Relaxed point defects in FeSi2 (P4/mmm)

Each is one defect in a periodic cell, named by the atoms that it adds and removes. Nearby atoms may have rearranged, and its site needn't be the most stable one. Unless it was free, the lattice is the bulk crystal's, which may come from another functional.

Os in place of one Fe atom (Fe17OsSi36, net moment 3 μB), relaxed in r2SCAN:
54
Lattice="0 8.0512 -5.1016 8.0512 0 -5.1016 0 -8.0512 -5.1016" pbc="T T T"
Si 6.707 -4.015 -11.583
Si 4.036 -1.344 -11.583
Si 6.709 -1.342 -11.584
Si 4.036 1.344 -11.583
Si 6.709 1.342 -11.584
Si 6.707 4.015 -11.583
Fe 5.388 -2.663 -10.203
Fe 2.72 0 -10.203
Fe 5.384 0 -10.203
Fe 5.388 2.663 -10.203
Si 6.641 -6.641 -8.805
Si 4.026 -4.026 -8.82
Si 6.707 -4.015 -8.823
Si 1.41 -1.41 -8.805
Si 4.036 -1.344 -8.823
Si 6.709 -1.342 -8.822
Si 4.036 1.344 -8.823
Si 6.709 1.342 -8.822
Si 1.41 1.41 -8.805
Si 4.026 4.026 -8.82
Si 6.707 4.015 -8.823
Si 6.641 6.641 -8.805
Si 1.41 -6.641 -6.5
Si 1.344 -4.015 -6.482
Si 4.026 -4.026 -6.485
Si 6.641 -1.41 -6.5
Si 1.342 -1.342 -6.483
Si 4.015 -1.344 -6.482
Si 1.342 1.342 -6.483
Si 4.015 1.344 -6.482
Si 6.641 1.41 -6.5
Si 1.344 4.015 -6.482
Si 4.026 4.026 -6.485
Si 1.41 6.641 -6.5
Fe 0 -5.331 -5.102
Fe 2.713 -5.338 -5.102
Fe 0 -2.668 -5.102
Fe 2.663 -2.663 -5.102
Fe 5.338 -2.713 -5.102
Fe 0 0 -5.102
Fe 2.668 0 -5.102
Fe 5.331 0 -5.102
Fe 0 2.668 -5.102
Fe 2.663 2.663 -5.102
Fe 5.338 2.713 -5.102
Fe 0 5.331 -5.102
Fe 2.713 5.338 -5.102
Si 1.344 -4.015 -3.721
Si 1.342 -1.342 -3.721
Si 4.015 -1.344 -3.721
Si 1.342 1.342 -3.721
Si 4.015 1.344 -3.721
Si 1.344 4.015 -3.721
Os 0 0 0

Os in place of one Si atom (Fe18OsSi35), relaxed in r2SCAN:
54
Lattice="0 8.0512 -5.1016 8.0512 0 -5.1016 0 -8.0512 -5.1016" pbc="T T T"
Si 6.694 -4.01 -11.597
Si 4.041 -1.357 -11.597
Si 6.728 -1.324 -11.573
Si 4.06 1.342 -11.6
Si 6.696 1.342 -11.564
Si 6.728 4.007 -11.573
Fe 8.028 -5.344 -10.348
Fe 2.707 -0.024 -10.348
Fe 5.379 -5.367 -10.164
Fe 2.685 -2.672 -10.164
Fe 5.367 -2.684 -10.205
Fe 5.356 -0.001 -10.164
Fe 8.039 -0.012 -10.181
Fe 5.356 2.685 -10.164
Fe 8.039 2.696 -10.181
Si 6.852 -6.709 -8.795
Si 4.033 -4.019 -8.816
Si 6.712 -4.028 -8.826
Si 4.023 -1.339 -8.826
Si 6.702 -1.349 -8.816
Si 1.342 -1.199 -8.795
Si 3.883 1.342 -8.795
Si 6.683 1.342 -8.819
Si 4.023 4.023 -8.826
Si 6.702 4.033 -8.816
Si 6.712 6.712 -8.826
Os 1.342 1.342 -8.73
Si 1.342 -6.709 -6.527
Si 1.342 -3.991 -6.499
Si 4.041 -4.01 -6.495
Si 1.342 -1.356 -6.463
Si 6.694 -1.357 -6.495
Si 4.007 -1.324 -6.471
Si 1.342 1.342 -6.474
Si 4.039 1.342 -6.463
Si 6.675 1.342 -6.499
Si 1.342 4.039 -6.463
Si 4.007 4.007 -6.471
Si 1.342 6.675 -6.499
Fe 2.707 -5.344 -5.246
Fe 8.028 -0.024 -5.246
Fe -0.001 -2.696 -5.062
Fe 2.685 -2.696 -5.062
Fe 5.367 -2.684 -5.103
Fe 2.696 -0.012 -5.08
Fe 5.379 -0.001 -5.062
Fe 2.696 2.696 -5.08
Fe -0.001 5.379 -5.062
Si 1.342 -4.168 -3.694
Si 1.342 -1.368 -3.718
Si 4.033 -1.349 -3.714
Si 1.342 1.342 -3.734
Si 4.052 1.342 -3.718
Si 1.342 4.052 -3.718
